Relaxed crystal structures

Dy3Ni6Ga2 (Im-3m), relaxed in r2SCAN+rVV10:
{"group": "Im-3m", "cell": {"a": 8.775}, "sites": [["Dy", "12e", 0.2916, 0, 0], ["Ni", "24h", 0, 0.3366, 0.3366], ["Ga", "8c", 0.25, 0.25, 0.25]]}

Sc7In3 (Immm), relaxed in r2SCAN+rVV10:
{"group": "Immm", "cell": {"a": 4.828, "b": 6.3, "c": 15.08}, "sites": [["Sc", "2a", 0, 0, 0], ["Sc", "4j", 0.5, 0, 0.2996], ["Sc", "8l", 0, 0.2457, 0.3945], ["In", "2d", 0.5, 0, 0.5], ["In", "4i", 0, 0, 0.1968]]}

Sc7In3 (Immm), relaxed in PBEsol:
{"group": "Immm", "cell": {"a": 4.791, "b": 6.236, "c": 15.001}, "sites": [["Sc", "2a", 0, 0, 0], ["Sc", "4j", 0.5, 0, 0.3001], ["Sc", "8l", 0, 0.2495, 0.3928], ["In", "2d", 0.5, 0, 0.5], ["In", "4i", 0, 0, 0.1969]]}

Sc7In3 (Cmmm), relaxed in r2SCAN+rVV10:
{"group": "Cmmm", "cell": {"a": 4.528, "b": 23.103, "c": 4.374}, "sites": [["In", "2a", 0, 0, 0], ["In", "4i", 0, 0.1958, 0], ["Sc", "2c", 0.5, 0, 0.5], ["Sc", "4i", 0, 0.4048, 0], ["Sc", "4j", 0, 0.1036, 0.5], ["Sc", "4j", 0, 0.2985, 0.5]]}

La4SbTe2 (I-42d), relaxed in r2SCAN+rVV10:
{"group": "I-42d", "cell": {"a": 9.626, "c": 9.6}, "sites": [["La", "16e", 0.0692, 0.3208, 0.9476], ["Sb", "4a", 0, 0, 0], ["Te", "8d", 0.3742, 0.25, 0.125]]}

La4SbTe2 (I-42d), relaxed in PBEsol:
{"group": "I-42d", "cell": {"a": 9.516, "c": 9.493}, "sites": [["La", "16e", 0.07, 0.3216, 0.9478], ["Sb", "4a", 0, 0, 0], ["Te", "8d", 0.3739, 0.25, 0.125]]}
